Relaxed crystal structures

Y7Cu16FeO32 (C2), relaxed in r2SCAN+U:
{"group": "C2", "cell": {"a": 17.352, "b": 9.56, "c": 8.104, "beta": 116.83}, "sites": [["Y", "2a", 0, 0, 0], ["Y", "4c", 0.1231, 0.7484, 0.3753], ["Y", "4c", 0.125, 0.2502, 0.8731], ["Y", "4c", 0.249, 0.5007, 0.2494], ["Cu", "4c", 0.0612, 0.1242, 0.4358], ["Cu", "4c", 0.0614, 0.3766, 0.1917], ["Cu", "4c", 0.0614, 0.6248, 0.9313], ["Cu", "4c", 0.0635, 0.8751, 0.6868], ["Cu", "4c", 0.1829, 0.376, 0.56], ["Cu", "4c", 0.183, 0.6231, 0.8068], ["Cu", "4c", 0.1874, 0.1268, 0.3112], ["Cu", "4c", 0.1876, 0.8745, 0.0632], ["Fe", "2b", 0, 0.4809, 0.5], ["O", "4c", 0.0171, 0.2003, 0.1908], ["O", "4c", 0.02, 0.7006, 0.6898], ["O", "4c", 0.0319, 0.4496, 0.7868], ["O", "4c", 0.0345, 0.9445, 0.3102], ["O", "4c", 0.0841, 0.3055, 0.557], ["O", "4c", 0.09, 0.8033, 0.0645], ["O", "4c", 0.1042, 0.5507, 0.1787], ["O", "4c", 0.1078, 0.0518, 0.683], ["O", "4c", 0.1289, 0.5449, 0.5594], ["O", "4c", 0.1435, 0.0504, 0.0665], ["O", "4c", 0.1571, 0.3056, 0.1811], ["O", "4c", 0.1613, 0.804, 0.6837], ["O", "4c", 0.2143, 0.4451, 0.9369], ["O", "4c", 0.219, 0.9491, 0.4397], ["O", "4c", 0.2308, 0.2016, 0.5575], ["O", "4c", 0.2309, 0.6988, 0.0558]]}

Y7Cu16NiO32 (P1), relaxed in r2SCAN+U:
{"group": "P1", "cell": {"a": 8.077, "b": 9.928, "c": 9.559, "alpha": 61.54, "beta": 89.85, "gamma": 66.67}, "sites": [["Ni", "1a", 0.6853, 0.366, 0.9833], ["Y", "1a", 0.0649, 0.1208, 0.3158], ["Y", "1a", 0.938, 0.8727, 0.6888], ["Y", "1a", 0.3161, 0.6245, 0.0606], ["Y", "1a", 0.1849, 0.3782, 0.4341], ["Y", "1a", 0.5659, 0.1309, 0.8131], ["Y", "1a", 0.4388, 0.8731, 0.1882], ["Y", "1a", 0.81, 0.6235, 0.5664], ["Cu", "1a", -0.0069, 0.0064, 0.0013], ["Cu", "1a", 0.121, 0.2512, 0.8741], ["Cu", "1a", 0.1248, 0.749, 0.3761], ["Cu", "1a", 0.7492, 0.003, 0.2496], ["Cu", "1a", 0.259, 0.4996, 0.7489], ["Cu", "1a", 0.3814, 0.7433, 0.6301], ["Cu", "1a", 0.375, 0.2531, 0.1223], ["Cu", "1a", -0.001, 0.4964, -0.0026], ["Cu", "1a", 0.5, 0.0001, 0.5008], ["Cu", "1a", 0.6245, 0.2499, 0.3768], ["Cu", "1a", 0.6266, 0.7502, 0.8736], ["Cu", "1a", 0.2488, 0.0002, 0.7535], ["Cu", "1a", 0.7516, 0.4981, 0.2482], ["Cu", "1a", 0.8744, 0.7504, 0.1239], ["Cu", "1a", 0.8814, 0.246, 0.6261], ["Cu", "1a", 0.499, 0.5013, 0.496], ["O", "1a", 0.6302, 0.5518, 0.0398], ["O", "1a", 0.1257, 0.9438, 0.2091], ["O", "1a", 0.7526, 0.1963, 0.2255], ["O", "1a", -0.0089, 0.3043, 0.0183], ["O", "1a", 0.6243, 0.6621, 0.7438], ["O", "1a", 0.1326, 0.8353, 0.5093], ["O", "1a", 0.0118, 0.5834, 0.7817], ["O", "1a", 0.7477, 0.9107, 0.4705], ["O", "1a", 0.8747, 0.0543, 0.7949], ["O", "1a", 0.3959, 0.4377, 0.957], ["O", "1a", 0.0036, 0.689, 0.9746], ["O", "1a", 0.2501, 0.8058, 0.7776], ["O", "1a", 0.8714, 0.1577, 0.4964], ["O", "1a", 0.3798, 0.3413, 0.2527], ["O", "1a", 0.2537, 0.0909, 0.5332], ["O", "1a", 0.9982, 0.4055, 0.218], ["O", "1a", 0.1234, 0.5551, 0.5434], ["O", "1a", 0.6257, 0.9471, 0.7074], ["O", "1a", 0.2449, 0.1981, 0.7283], ["O", "1a", 0.494, 0.306, 0.5264], ["O", "1a", 0.1204, 0.6613, 0.2432], ["O", "1a", 0.6275, 0.8413, 0.0052], ["O", "1a", 0.5039, 0.59, 0.2755], ["O", "1a", 0.2419, 0.9127, 0.9713], ["O", "1a", 0.3721, 0.059, 0.2911], ["O", "1a", 0.8767, 0.4429, 0.457], ["O", "1a", 0.5031, 0.695, 0.4715], ["O", "1a", 0.7481, 0.8083, 0.2748], ["O", "1a", 0.3582, 0.1671, 0.9901], ["O", "1a", 0.8914, 0.3317, 0.7577], ["O", "1a", 0.7462, 0.1032, 0.0288], ["O", "1a", 0.4991, 0.4152, 0.7123]]}

Y7Cu16NbO32 (C2), relaxed in r2SCAN+U:
{"group": "C2", "cell": {"a": 17.761, "b": 9.574, "c": 7.874, "beta": 116.07}, "sites": [["Y", "2a", 0, 0, 0], ["Y", "4c", 0.1228, 0.2506, 0.8729], ["Y", "4c", 0.1261, 0.7477, 0.384], ["Y", "4c", 0.2487, 0.5, 0.2429], ["Cu", "4c", 0.0596, 0.8735, 0.688], ["Cu", "4c", 0.0606, 0.6256, 0.9288], ["Cu", "4c", 0.062, 0.3765, 0.1955], ["Cu", "4c", 0.0637, 0.1244, 0.449], ["Cu", "4c", 0.1826, 0.6233, 0.8092], ["Cu", "4c", 0.185, 0.3717, 0.5592], ["Cu", "4c", 0.1878, 0.1234, 0.3122], ["Cu", "4c", 0.1886, 0.874, 0.0704], ["Nb", "2b", 0, 0.494, 0.5], ["O", "4c", 0.0112, 0.806, 0.8347], ["O", "4c", 0.0135, 0.309, 0.3544], ["O", "4c", 0.0352, 0.5514, 0.2936], ["O", "4c", 0.0372, 0.0511, 0.7535], ["O", "4c", 0.0803, 0.6948, 0.6194], ["O", "4c", 0.089, 0.1938, 0.1258], ["O", "4c", 0.1086, 0.4484, 0.0361], ["O", "4c", 0.111, 0.9405, 0.5464], ["O", "4c", 0.1216, 0.4508, 0.6853], ["O", "4c", 0.1423, 0.9472, 0.2198], ["O", "4c", 0.1595, 0.701, 0.1309], ["O", "4c", 0.1654, 0.1945, 0.6446], ["O", "4c", 0.2153, 0.0469, 0.0081], ["O", "4c", 0.215, 0.5523, 0.497], ["O", "4c", 0.2337, 0.2981, 0.403], ["O", "4c", 0.2348, 0.8014, 0.9223]]}

Y7Cu16TiO32 (P1), relaxed in r2SCAN+U:
{"group": "P1", "cell": {"a": 8.071, "b": 9.952, "c": 9.547, "alpha": 60.87, "beta": 89.44, "gamma": 66.51}, "sites": [["Ti", "1a", 0.6977, 0.3725, 0.9416], ["Y", "1a", 0.0583, 0.1247, 0.3148], ["Y", "1a", 0.9368, 0.8752, 0.6872], ["Y", "1a", 0.3181, 0.6225, 0.0627], ["Y", "1a", 0.1842, 0.3758, 0.4381], ["Y", "1a", 0.5625, 0.1255, 0.8109], ["Y", "1a", 0.436, 0.8767, 0.1851], ["Y", "1a", 0.8144, 0.6225, 0.5634], ["Cu", "1a", -0.0045, 0.0035, -0.0024], ["Cu", "1a", 0.1117, 0.2544, 0.8769], ["Cu", "1a", 0.1258, 0.75, 0.375], ["Cu", "1a", 0.7456, 0.0139, 0.2391], ["Cu", "1a", 0.2596, 0.4967, 0.7527], ["Cu", "1a", 0.3794, 0.7426, 0.6291], ["Cu", "1a", 0.3813, 0.2514, 0.1215], ["Cu", "1a", -0.0023, 0.4972, 0.0018], ["Cu", "1a", 0.4975, 0.0014, 0.496], ["Cu", "1a", 0.6247, 0.2529, 0.3709], ["Cu", "1a", 0.6279, 0.7376, 0.8789], ["Cu", "1a", 0.2479, 0.0003, 0.7503], ["Cu", "1a", 0.755, 0.4954, 0.2548], ["Cu", "1a", 0.8776, 0.7491, 0.1226], ["Cu", "1a", 0.8684, 0.2484, 0.6298], ["Cu", "1a", 0.5051, 0.4998, 0.5005], ["O", "1a", 0.6366, 0.5359, 0.047], ["O", "1a", 0.1217, 0.9481, 0.2051], ["O", "1a", 0.7432, 0.2132, 0.2037], ["O", "1a", -0.0296, 0.3128, 0.0244], ["O", "1a", 0.6279, 0.6299, 0.764], ["O", "1a", 0.1325, 0.8357, 0.5075], ["O", "1a", 0.0102, 0.5828, 0.7836], ["O", "1a", 0.7444, 0.9154, 0.4627], ["O", "1a", 0.8694, 0.0405, 0.8033], ["O", "1a", 0.4116, 0.4354, 0.956], ["O", "1a", 0.0112, 0.6849, 0.9769], ["O", "1a", 0.252, 0.8032, 0.7777], ["O", "1a", 0.871, 0.1558, 0.49], ["O", "1a", 0.3791, 0.3397, 0.2538], ["O", "1a", 0.2529, 0.0892, 0.5302], ["O", "1a", 0.9999, 0.4076, 0.2225], ["O", "1a", 0.1279, 0.5538, 0.5458], ["O", "1a", 0.6245, 0.935, 0.7067], ["O", "1a", 0.2437, 0.1963, 0.7251], ["O", "1a", 0.4984, 0.306, 0.5276], ["O", "1a", 0.122, 0.6624, 0.2433], ["O", "1a", 0.631, 0.8322, 0.0056], ["O", "1a", 0.5051, 0.5898, 0.2781], ["O", "1a", 0.2458, 0.9093, 0.9708], ["O", "1a", 0.3675, 0.0616, 0.2875], ["O", "1a", 0.877, 0.4523, 0.4572], ["O", "1a", 0.5046, 0.697, 0.4714], ["O", "1a", 0.7457, 0.8193, 0.264], ["O", "1a", 0.3644, 0.1679, 0.989], ["O", "1a", 0.8574, 0.3435, 0.7725], ["O", "1a", 0.7438, 0.1249, 0.0149], ["O", "1a", 0.5054, 0.4111, 0.7219]]}

Y7Cu16RhO32 (C2), relaxed in r2SCAN+U:
{"group": "C2", "cell": {"a": 17.596, "b": 9.592, "c": 7.967, "beta": 116.54}, "sites": [["Y", "2a", 0, 0, 0], ["Y", "4c", 0.1244, 0.2527, 0.8642], ["Y", "4c", 0.1265, 0.7534, 0.376], ["Y", "4c", 0.2473, 0.4999, 0.2506], ["Cu", "4c", 0.0606, 0.3774, 0.1968], ["Cu", "4c", 0.061, 0.6217, 0.9295], ["Cu", "4c", 0.0637, 0.8774, 0.6805], ["Cu", "4c", 0.0646, 0.1243, 0.4344], ["Cu", "4c", 0.183, 0.3744, 0.5589], ["Cu", "4c", 0.1862, 0.6258, 0.8097], ["Cu", "4c", 0.1866, 0.8754, 0.0591], ["Cu", "4c", 0.1876, 0.1282, 0.305], ["Rh", "2b", 0, 0.545, 0.5], ["O", "4c", 0.0131, 0.6962, 0.6809], ["O", "4c", 0.016, 0.1996, 0.1934], ["O", "4c", 0.0325, 0.4484, 0.7802], ["O", "4c", 0.0381, 0.9495, 0.316], ["O", "4c", 0.0864, 0.2963, 0.5456], ["O", "4c", 0.0887, 0.8033, 0.055], ["O", "4c", 0.1039, 0.551, 0.1806], ["O", "4c", 0.1108, 0.0575, 0.6752], ["O", "4c", 0.1272, 0.5486, 0.5602], ["O", "4c", 0.141, 0.0512, 0.0573], ["O", "4c", 0.1539, 0.3065, 0.1782], ["O", "4c", 0.1658, 0.804, 0.686], ["O", "4c", 0.2149, 0.4463, 0.9344], ["O", "4c", 0.2196, 0.9524, 0.4335], ["O", "4c", 0.2321, 0.7005, 0.06], ["O", "4c", 0.2334, 0.2019, 0.5544]]}

Y7Cu16CoO32 (P1), relaxed in r2SCAN+U:
{"group": "P1", "cell": {"a": 8.094, "b": 9.96, "c": 9.539, "alpha": 61.14, "beta": 89.93, "gamma": 66.75}, "sites": [["Co", "1a", 0.7017, 0.3686, 0.9608], ["Y", "1a", 0.0607, 0.1248, 0.3122], ["Y", "1a", 0.9358, 0.8768, 0.6872], ["Y", "1a", 0.3131, 0.626, 0.0612], ["Y", "1a", 0.1889, 0.3721, 0.4373], ["Y", "1a", 0.5626, 0.1262, 0.8149], ["Y", "1a", 0.437, 0.8755, 0.1869], ["Y", "1a", 0.8081, 0.6216, 0.5667], ["Cu", "1a", -0.0075, 0.0069, -0.0007], ["Cu", "1a", 0.1175, 0.2496, 0.8746], ["Cu", "1a", 0.1252, 0.7497, 0.3783], ["Cu", "1a", 0.7481, 0.0042, 0.248], ["Cu", "1a", 0.2502, 0.4992, 0.7498], ["Cu", "1a", 0.381, 0.7435, 0.632], ["Cu", "1a", 0.3752, 0.2517, 0.1197], ["Cu", "1a", 0.0005, 0.4965, 0.0011], ["Cu", "1a", 0.501, -0.0009, 0.4999], ["Cu", "1a", 0.6238, 0.2518, 0.373], ["Cu", "1a", 0.626, 0.7449, 0.8777], ["Cu", "1a", 0.2492, 0.0003, 0.7505], ["Cu", "1a", 0.7503, 0.4984, 0.2508], ["Cu", "1a", 0.8752, 0.7493, 0.1259], ["Cu", "1a", 0.8727, 0.25, 0.6258], ["Cu", "1a", 0.4932, 0.5033, 0.4973], ["O", "1a", 0.6253, 0.5493, 0.0451], ["O", "1a", 0.1238, 0.9444, 0.2085], ["O", "1a", 0.7495, 0.1986, 0.2203], ["O", "1a", -0.0117, 0.3075, 0.0239], ["O", "1a", 0.6272, 0.6483, 0.754], ["O", "1a", 0.1329, 0.8365, 0.5097], ["O", "1a", 0.0132, 0.5836, 0.7817], ["O", "1a", 0.7484, 0.9095, 0.4711], ["O", "1a", 0.8697, 0.0552, 0.7939], ["O", "1a", 0.3775, 0.4452, 0.9472], ["O", "1a", 0.0031, 0.6912, 0.975], ["O", "1a", 0.2488, 0.8056, 0.7776], ["O", "1a", 0.8706, 0.1611, 0.4936], ["O", "1a", 0.3781, 0.3419, 0.2501], ["O", "1a", 0.2546, 0.0882, 0.53], ["O", "1a", 0.9963, 0.4089, 0.2201], ["O", "1a", 0.1283, 0.5521, 0.5503], ["O", "1a", 0.6266, 0.9412, 0.7086], ["O", "1a", 0.2492, 0.1951, 0.7235], ["O", "1a", 0.4966, 0.306, 0.5265], ["O", "1a", 0.1211, 0.6592, 0.248], ["O", "1a", 0.628, 0.8375, 0.0069], ["O", "1a", 0.5039, 0.5902, 0.2786], ["O", "1a", 0.2413, 0.9132, 0.9702], ["O", "1a", 0.3733, 0.058, 0.2905], ["O", "1a", 0.8783, 0.4443, 0.4588], ["O", "1a", 0.5003, 0.6954, 0.4736], ["O", "1a", 0.7481, 0.8079, 0.2755], ["O", "1a", 0.3647, 0.1635, 0.991], ["O", "1a", 0.8721, 0.3368, 0.7582], ["O", "1a", 0.7464, 0.1038, 0.0264], ["O", "1a", 0.4823, 0.4194, 0.7153]]}

Y7Cu16CoO32 (C2), relaxed in r2SCANh:
{"group": "C2", "cell": {"a": 17.293, "b": 9.512, "c": 8.076, "beta": 116.8}, "sites": [["Y", "2a", 0, 0, 0], ["Y", "4c", 0.1234, 0.7477, 0.3753], ["Y", "4c", 0.1247, 0.2509, 0.8728], ["Y", "4c", 0.2492, 0.5009, 0.2495], ["Cu", "4c", 0.0611, 0.1248, 0.4355], ["Cu", "4c", 0.0615, 0.3768, 0.1916], ["Cu", "4c", 0.0614, 0.6245, 0.9309], ["Cu", "4c", 0.0631, 0.875, 0.6859], ["Cu", "4c", 0.1825, 0.3764, 0.5597], ["Cu", "4c", 0.1831, 0.6231, 0.8067], ["Cu", "4c", 0.1875, 0.1267, 0.311], ["Cu", "4c", 0.1875, 0.8745, 0.0629], ["Co", "2b", 0, 0.4818, 0.5], ["O", "4c", 0.0175, 0.2013, 0.1912], ["O", "4c", 0.0205, 0.7006, 0.6899], ["O", "4c", 0.0311, 0.4498, 0.7874], ["O", "4c", 0.0343, 0.9445, 0.311], ["O", "4c", 0.0836, 0.307, 0.5553], ["O", "4c", 0.0903, 0.803, 0.0632], ["O", "4c", 0.1038, 0.5501, 0.1777], ["O", "4c", 0.1069, 0.0516, 0.6818], ["O", "4c", 0.1306, 0.5449, 0.5602], ["O", "4c", 0.1437, 0.0496, 0.0665], ["O", "4c", 0.1568, 0.3056, 0.1814], ["O", "4c", 0.1605, 0.8041, 0.6837], ["O", "4c", 0.2148, 0.4453, 0.9366], ["O", "4c", 0.2197, 0.9488, 0.4392], ["O", "4c", 0.2296, 0.2023, 0.5571], ["O", "4c", 0.2306, 0.6996, 0.0553]]}

Y7Cu16MnO32 (C2), relaxed in r2SCAN+U:
{"group": "C2", "cell": {"a": 17.356, "b": 9.602, "c": 8.067, "beta": 116.67}, "sites": [["Y", "2a", 0, 0, 0], ["Y", "4c", 0.1222, 0.7479, 0.3756], ["Y", "4c", 0.1259, 0.2481, 0.8722], ["Y", "4c", 0.2482, 0.4998, 0.249], ["Cu", "4c", 0.061, 0.3763, 0.1952], ["Cu", "4c", 0.0608, 0.6255, 0.9282], ["Cu", "4c", 0.0617, 0.1222, 0.4363], ["Cu", "4c", 0.0645, 0.8757, 0.6889], ["Cu", "4c", 0.1828, 0.6214, 0.8058], ["Cu", "4c", 0.185, 0.374, 0.5612], ["Cu", "4c", 0.1874, 0.1263, 0.3112], ["Cu", "4c", 0.1875, 0.8735, 0.0633], ["Mn", "2b", 0, 0.4725, 0.5], ["O", "4c", 0.016, 0.2007, 0.1912], ["O", "4c", 0.0202, 0.704, 0.6906], ["O", "4c", 0.0302, 0.45, 0.7714], ["O", "4c", 0.0337, 0.9447, 0.3091], ["O", "4c", 0.0877, 0.3003, 0.5589], ["O", "4c", 0.09, 0.8028, 0.0653], ["O", "4c", 0.1022, 0.5495, 0.1752], ["O", "4c", 0.1094, 0.0502, 0.6847], ["O", "4c", 0.1302, 0.542, 0.5589], ["O", "4c", 0.1435, 0.0495, 0.0665], ["O", "4c", 0.1554, 0.3053, 0.1799], ["O", "4c", 0.162, 0.8029, 0.6849], ["O", "4c", 0.2142, 0.4437, 0.9367], ["O", "4c", 0.2177, 0.9485, 0.4392], ["O", "4c", 0.2302, 0.6978, 0.0553], ["O", "4c", 0.2331, 0.2006, 0.5584]]}
